Relaxed structures: I4/mmm In(001) on Cmcm Fe3Al2Si4(021)

8 cells of In(001) on 2 of Fe3Al2Si4(021), with [120] along [100]; the film is strained by −0.2% and −3.3% in the plane and +4.0% along its normal. The learned potential PET-MAD placed the film on the substrate, for up to three pairs of terminations. DFT then relaxed up to 6 Å on each side of the interface, with the rest of the substrate held and the rest of the film rigid, and the same atoms of each slab alone.

The interface (Al24Fe36In40Si48), relaxed in r2SCAN+rVV10:
148
Lattice="-7.2413 0 0 1.8103 -11.6556 0 0 0 40.32" pbc="T T F"
Fe -5.434 -5.981 7.134
Fe -1.813 -5.981 7.134
Si -3.624 -7.438 7.304
Si -0.003 -7.438 7.304
Si -3.621 -4.669 7.556
Si 0 -4.669 7.556
Fe -5.433 -0.028 7.604
Fe -1.812 -0.028 7.604
Al -5.432 -2.659 7.718
Al -1.811 -2.659 7.718
Si -5.429 -10.183 7.865
Si -1.808 -10.183 7.865
Si -3.621 -1.066 8.533
Si 0 -1.066 8.533
Fe -3.62 -9.275 8.932
Fe 0 -9.275 8.932
Al -5.431 -7.583 9.046
Al -1.811 -7.583 9.046
Al -5.431 -4.984 9.301
Al -1.81 -4.984 9.301
Fe -3.621 -3.258 9.447
Fe 0 -3.258 9.447
Si -3.621 -11.542 9.823
Si 0 -11.542 9.823
Al -5.43 -9.93 10.633
Al -1.81 -9.93 10.633
Si -5.43 -2.519 10.583
Si -1.809 -2.519 10.583
Si -3.62 -8.045 10.896
Si 0 -8.045 10.896
Fe -3.621 -0.898 10.896
Fe -0.001 -0.898 10.896
Si -3.619 -5.05 11.02
Si 0.002 -5.05 11.02
Fe -5.43 -6.42 11.412
Fe -1.809 -6.42 11.412
Fe -3.621 -3.012 12.162
Fe 0 -3.012 12.162
Si -5.431 -4.393 12.562
Si -1.81 -4.393 12.562
Si -5.431 -1.302 12.594
Si -1.81 -1.302 12.594
Fe -5.431 -8.529 12.673
Fe -1.81 -8.529 12.673
Al -5.431 -11.114 12.938
Al -1.81 -11.114 12.938
Si -3.621 -6.896 12.979
Si 0 -6.896 12.979
Si -3.621 -9.521 13.714
Si 0 -9.521 13.714
Fe -5.431 -6.195 14.133
Fe -1.81 -6.195 14.133
Al -3.621 -4.438 14.334
Al 0 -4.438 14.334
Al -3.621 -1.847 14.389
Al 0 -1.847 14.389
Fe -5.431 -0.09 14.589
Fe -1.81 -0.09 14.589
Si -5.431 -8.419 15.008
Si -1.81 -8.419 15.008
Si -5.431 -11.044 15.744
Si -1.81 -11.044 15.744
Al -3.621 -6.826 15.785
Al 0 -6.826 15.785
Fe -3.621 -9.411 16.049
Fe 0 -9.411 16.049
Si -5.431 -4.982 16.129
Si -1.81 -4.982 16.129
Si -5.431 -1.892 16.161
Si -1.81 -1.892 16.161
Fe -3.62 -3.266 16.558
Fe 0 -3.267 16.567
Fe -3.621 -11.536 17.327
Fe 0.001 -11.536 17.325
Si -3.621 -1.24 17.702
Si 0 -1.236 17.709
Si -5.43 -9.854 17.808
Si -1.808 -9.852 17.805
Fe -3.618 -5.397 17.845
Fe 0.008 -5.388 17.856
Al -3.618 -7.992 18.11
Al 0.006 -7.992 18.111
Si -5.437 -3.761 18.133
Si -1.798 -3.764 18.134
Si -5.426 -6.416 18.906
Si -1.803 -6.405 18.896
Fe -3.617 -3.07 19.273
Fe 0.003 -3.03 19.325
Al -5.432 -1.3 19.442
Al -1.815 -1.308 19.439
Al -3.627 -10.337 19.64
Al 0.005 -10.347 19.638
Fe -5.434 -8.629 19.827
Fe -1.805 -8.598 19.809
Si -3.607 -5.255 20.129
Si 0.012 -5.258 20.148
Si -3.61 -7.768 20.933
Si -0.007 -7.758 20.953
Al -5.431 -3.685 20.967
Al -1.787 -3.681 20.994
Si -3.63 -1.68 21.142
Fe -5.408 -6.223 21.211
Fe -1.803 -6.218 21.221
Si -0.002 -1.506 21.244
Si -5.432 -10.591 21.434
Si -1.814 -10.381 21.36
Fe -5.329 -0.222 21.605
Fe -1.932 -0.239 21.588
In -3.671 -5 23.098
In -5.48 -7.926 23.234
In 0.026 -5.121 23.183
In -1.843 -7.817 23.394
In -5.47 -2.207 23.442
In -1.802 -2.104 23.47
In 0.06 -10.379 23.681
In -3.615 -10.422 23.781
In -5.963 -4.041 25.876
In -0.154 -6.869 25.967
In -3.064 -5.382 25.976
In -4.461 -1.197 26.03
In 1.637 -11.279 26.137
In -4.354 -8.179 26.057
In -1.521 -9.861 26.158
In -1.544 -2.58 26.242
In -3.541 -10.598 28.544
In 0.759 -9.141 28.544
In -2.183 -7.684 28.544
In -5.125 -6.227 28.544
In -0.825 -4.77 28.544
In -3.767 -3.313 28.544
In -6.709 -1.857 28.544
In -2.409 -0.4 28.544
In 1.548 -11.334 30.953
In -1.393 -9.877 30.953
In -4.335 -8.42 30.953
In -0.036 -6.963 30.953
In -2.978 -5.506 30.953
In -5.919 -4.049 30.953
In -1.62 -2.592 30.953
In -4.562 -1.135 30.953
In -3.543 -10.602 33.374
In 0.757 -9.145 33.374
In -2.185 -7.688 33.374
In -5.127 -6.231 33.374
In -0.827 -4.774 33.374
In -3.769 -3.317 33.374
In -6.711 -1.86 33.374
In -2.412 -0.403 33.374

The strained slab of I4/mmm In(001) alone (In40), relaxed in r2SCAN+rVV10:
40
Lattice="-7.2413 0 0 1.8103 -11.6556 0 0 0 23.04" pbc="T T F"
In -3.362 -10.62 6.55
In 0.938 -9.163 6.55
In -2.004 -7.706 6.55
In -4.946 -6.249 6.55
In -0.646 -4.792 6.55
In -3.588 -3.335 6.55
In -6.53 -1.878 6.55
In -2.23 -0.421 6.55
In 1.73 -11.349 9.03
In -1.211 -9.892 9.03
In -4.153 -8.435 9.03
In 0.146 -6.978 9.03
In -2.796 -5.521 9.03
In -5.737 -4.064 9.03
In -1.438 -2.607 9.03
In -4.38 -1.15 9.03
In -3.356 -10.621 11.519
In 0.943 -9.164 11.519
In -1.999 -7.707 11.519
In -4.94 -6.25 11.519
In -0.641 -4.793 11.519
In -3.583 -3.336 11.519
In -6.525 -1.879 11.519
In -2.225 -0.422 11.519
In 1.733 -11.356 13.928
In -1.209 -9.899 13.928
In -4.151 -8.442 13.928
In 0.149 -6.985 13.928
In -2.793 -5.528 13.928
In -5.735 -4.071 13.928
In -1.436 -2.614 13.928
In -4.377 -1.157 13.928
In -3.359 -10.624 16.349
In 0.941 -9.167 16.349
In -2.001 -7.71 16.349
In -4.943 -6.253 16.349
In -0.643 -4.796 16.349
In -3.585 -3.339 16.349
In -6.527 -1.883 16.349
In -2.227 -0.425 16.349

The interface (Al24Fe36In40Si48), relaxed in r2SCAN+rVV10:
148
Lattice="-7.2413 0 0 1.8103 -11.6556 0 0 0 40.32" pbc="T T F"
Si -5.434 -8.128 6.759
Si -1.813 -8.128 6.759
Si -5.433 -11.537 7.052
Si -1.813 -11.537 7.052
Fe -3.623 -9.536 7.296
Fe -0.002 -9.536 7.296
Fe -5.434 -6.072 8.028
Fe -1.813 -6.072 8.028
Si -3.623 -7.459 8.241
Si -0.003 -7.459 8.241
Si -3.621 -4.685 8.422
Si 0 -4.685 8.422
Fe -5.435 -0.023 8.495
Fe -1.814 -0.023 8.495
Al -5.432 -2.628 8.649
Al -1.811 -2.628 8.649
Si -5.432 -9.927 8.751
Si -1.811 -9.927 8.751
Si -3.622 -1.059 9.505
Si -0.001 -1.059 9.505
Fe -3.62 -9.339 9.94
Fe 0.001 -9.339 9.94
Al -5.432 -7.533 10.076
Al -1.811 -7.533 10.076
Al -5.431 -4.958 10.196
Al -1.81 -4.958 10.196
Fe -3.621 -3.253 10.343
Fe 0 -3.253 10.343
Si -3.621 -11.57 10.802
Si 0 -11.57 10.802
Si -5.43 -2.539 11.514
Si -1.81 -2.539 11.514
Al -5.431 -9.965 11.562
Al -1.81 -9.965 11.562
Fe -3.622 -0.907 11.834
Fe -0.001 -0.907 11.834
Si -3.62 -8.109 11.889
Si 0 -8.109 11.889
Si -3.62 -5.047 11.934
Si 0.001 -5.047 11.934
Fe -5.431 -6.415 12.321
Fe -1.81 -6.415 12.321
Fe -3.621 -3.012 13.093
Fe 0 -3.012 13.093
Si -5.431 -4.393 13.494
Si -1.81 -4.393 13.494
Si -5.431 -1.302 13.525
Si -1.81 -1.302 13.525
Fe -5.431 -8.529 13.605
Fe -1.81 -8.529 13.605
Al -5.431 -11.114 13.87
Al -1.81 -11.114 13.87
Si -3.621 -6.896 13.91
Si 0 -6.896 13.91
Si -3.621 -9.521 14.646
Si 0 -9.521 14.646
Fe -5.431 -6.195 15.065
Fe -1.81 -6.195 15.065
Al -3.621 -4.438 15.266
Al 0 -4.438 15.266
Al -3.621 -1.847 15.321
Al 0 -1.847 15.321
Fe -5.431 -0.09 15.521
Fe -1.81 -0.09 15.521
Si -5.431 -8.419 15.94
Si -1.81 -8.419 15.94
Si -5.43 -11.032 16.696
Si -1.811 -11.038 16.696
Al -3.624 -6.819 16.714
Al 0.002 -6.823 16.717
Fe -3.623 -9.412 16.971
Fe 0.001 -9.409 16.973
Si -5.432 -4.982 17.068
Si -1.809 -4.985 17.056
Si -5.43 -1.897 17.105
Si -1.81 -1.895 17.096
Fe -3.616 -3.264 17.496
Fe -0.002 -3.264 17.493
Fe -3.621 -11.542 18.28
Fe -0.001 -11.531 18.276
Si -5.421 -9.844 18.737
Si -1.829 -9.803 18.7
Si -3.601 -1.254 18.68
Si -0.016 -1.252 18.676
Fe -3.631 -5.38 18.791
Fe 0.005 -5.386 18.784
Al -3.642 -7.955 19.004
Al 0.012 -7.969 19.01
Si -1.81 -3.784 19.058
Si -5.431 -3.75 19.072
Si -1.815 -6.401 19.802
Si -5.433 -6.382 19.859
Fe -3.591 -3.058 20.237
Fe -0.026 -3.051 20.225
Al -5.429 -1.318 20.393
Al -0.045 -10.287 20.506
Al -1.8 -1.299 20.485
Al -3.595 -10.323 20.554
Fe -1.86 -8.582 20.632
Fe -5.389 -8.575 20.668
Si -3.602 -5.257 21.119
Si -0.03 -5.242 21.101
Si -0.006 -7.839 21.716
Al -5.422 -3.68 21.812
Si -3.634 -7.742 21.857
Al -1.813 -3.716 22.019
Fe -1.795 -6.329 22.104
Fe -5.469 -6.24 22.177
In -3.733 -1.442 22.738
In -5.56 -10.238 22.792
In 0.215 -1.515 22.774
In -1.722 -10.106 22.942
In -0.202 -6.867 24.286
In -3.286 -6.113 24.27
In -5.788 -4.339 24.456
In -1.755 -2.715 24.728
In -3.755 -10.164 25.187
In 0.289 -10.039 25.463
In -6.622 -1.319 26.148
In -3.478 -0.595 26.119
In -5.17 -7.531 26.283
In -1.985 -8.107 26.579
In -0.633 -4.935 26.636
In -3.848 -3.865 26.64
In -1.351 -10.309 28.936
In -4.293 -8.852 28.936
In 0.006 -7.395 28.936
In -2.935 -5.938 28.936
In -5.877 -4.481 28.936
In -1.578 -3.024 28.936
In -4.519 -1.567 28.936
In -0.22 -0.11 28.936
In -3.504 -11.044 31.345
In 0.796 -9.587 31.345
In -2.146 -8.13 31.345
In -5.088 -6.673 31.345
In -0.788 -5.216 31.345
In -3.73 -3.76 31.345
In -6.672 -2.303 31.345
In -2.372 -0.846 31.345
In -1.353 -10.312 33.766
In -4.295 -8.855 33.766
In 0.004 -7.398 33.766
In -2.938 -5.942 33.766
In -5.879 -4.484 33.766
In -1.58 -3.028 33.766
In -4.522 -1.571 33.766
In -0.222 -0.114 33.766

The interface (Al24Fe36In40Si48), relaxed in r2SCAN+rVV10:
148
Lattice="-7.2413 0 0 1.8103 -11.6556 0 0 0 40.32" pbc="T T F"
Fe -3.623 -3.103 6.952
Fe -0.003 -3.103 6.952
Al -3.625 -5.678 7.198
Al -0.005 -5.678 7.198
Si -5.43 -1.61 7.182
Si -1.809 -1.61 7.182
Si -5.433 -4.14 7.855
Si -1.812 -4.14 7.855
Al -3.622 -10.74 8.145
Al -0.002 -10.74 8.145
Al -3.621 -8.146 8.343
Al 0 -8.146 8.343
Fe -3.62 -0.852 8.316
Fe 0 -0.852 8.316
Fe -5.431 -6.341 8.75
Fe -1.81 -6.341 8.75
Si -3.621 -3.004 9.195
Si -0.001 -3.004 9.195
Si -3.62 -5.695 9.915
Si 0.001 -5.695 9.915
Al -5.431 -1.338 9.937
Al -1.81 -1.338 9.937
Si -5.432 -11.076 10.072
Si -1.811 -11.076 10.072
Si -5.43 -8.173 10.183
Si -1.809 -8.173 10.183
Fe -5.432 -4.046 10.214
Fe -1.811 -4.046 10.214
Fe -3.621 -9.56 10.672
Fe -0.001 -9.56 10.672
Fe -5.432 -6.182 11.449
Fe -1.812 -6.182 11.449
Si -3.622 -7.556 11.823
Si -0.001 -7.556 11.823
Si -3.622 -4.403 11.863
Si -0.001 -4.403 11.863
Fe -3.622 -11.645 11.969
Fe -0.001 -11.645 11.969
Si -5.431 -10.039 12.235
Si -1.81 -10.039 12.235
Al -5.432 -2.574 12.198
Al -1.812 -2.574 12.198
Si -3.621 -1.007 12.97
Si 0 -1.007 12.97
Fe -3.621 -9.337 13.389
Fe 0 -9.337 13.389
Al -5.431 -7.58 13.59
Al -1.81 -7.58 13.59
Al -5.431 -4.989 13.645
Al -1.81 -4.989 13.645
Fe -3.621 -3.232 13.845
Fe 0 -3.232 13.845
Si -3.621 -11.562 14.264
Si 0 -11.562 14.264
Al -5.431 -9.969 15.041
Al -1.81 -9.969 15.041
Si -5.431 -2.531 15
Si -1.81 -2.531 15
Fe -3.621 -0.898 15.305
Fe 0 -0.898 15.305
Si -3.621 -8.124 15.385
Si 0 -8.124 15.385
Si -3.621 -5.034 15.416
Si 0 -5.034 15.416
Fe -5.431 -6.415 15.817
Fe -1.81 -6.415 15.817
Fe -3.62 -3.031 16.589
Fe -0.001 -3.029 16.584
Si -5.429 -4.388 16.989
Si -1.812 -4.393 16.973
Si -5.427 -1.331 17.027
Si -1.812 -1.319 17.022
Fe -5.426 -8.525 17.1
Fe -1.818 -8.534 17.093
Al -5.428 -11.136 17.355
Al -1.813 -11.128 17.351
Si -3.629 -6.895 17.398
Si 0.006 -6.898 17.404
Si -3.626 -9.531 18.118
Si 0.004 -9.518 18.091
Fe -5.431 -6.168 18.618
Fe -1.814 -6.206 18.579
Al -0.017 -4.472 18.741
Al -3.602 -4.477 18.766
Al -3.625 -1.873 18.828
Al 0.009 -1.871 18.823
Fe -5.408 -0.131 19.033
Fe -1.828 -0.084 18.996
Si -5.437 -8.419 19.428
Si -1.807 -8.435 19.391
Si -5.421 -11.109 20.144
Si -1.817 -11.067 20.231
Al -3.619 -6.922 20.281
Al -0.001 -6.851 20.3
Fe -3.625 -9.463 20.396
Fe 0.003 -9.426 20.374
Si -1.791 -4.783 20.517
Si -5.441 -4.58 20.508
Si -1.814 -1.867 20.611
Si -5.422 -1.947 20.701
Fe -0.053 -3.281 20.919
Fe -3.55 -3.283 20.983
Fe 0.028 -11.471 21.684
Fe -3.649 -11.511 21.778
Si -1.769 -9.365 21.883
Si -5.478 -9.637 21.985
Si -0.052 -1.274 22.164
Si -3.583 -1.176 22.177
In -3.803 -5.5 22.652
In -1.196 -6.882 23.07
In 0.188 -3.981 23.453
In -5.604 -7.488 23.608
In -3.388 -9.78 23.998
In -3.192 -3.076 23.954
In -0.015 -11.164 24.194
In -5.665 -1.049 24.318
In -2.339 -5.283 25.858
In -0.848 -8.777 26.044
In 0.642 -6.007 26.147
In -1.063 -2.267 26.065
In -3.925 -7.833 26.304
In -5.159 -3.361 26.344
In -5.232 -10.739 26.471
In -3.73 -0.312 26.525
In 0.12 -11.392 28.848
In -2.822 -9.935 28.848
In -5.764 -8.479 28.848
In -1.464 -7.022 28.848
In -4.406 -5.565 28.848
In -0.107 -4.108 28.848
In -3.048 -2.651 28.848
In -5.99 -1.194 28.848
In -4.974 -10.671 31.257
In -0.675 -9.214 31.257
In -3.617 -7.757 31.257
In 0.683 -6.3 31.257
In -2.259 -4.843 31.257
In -5.201 -3.386 31.257
In -0.901 -1.929 31.257
In -3.843 -0.472 31.257
In 0.117 -11.396 33.678
In -2.824 -9.939 33.678
In -5.766 -8.482 33.678
In -1.467 -7.025 33.678
In -4.408 -5.568 33.678
In -0.109 -4.111 33.678
In -3.051 -2.654 33.678
In -5.992 -1.197 33.678
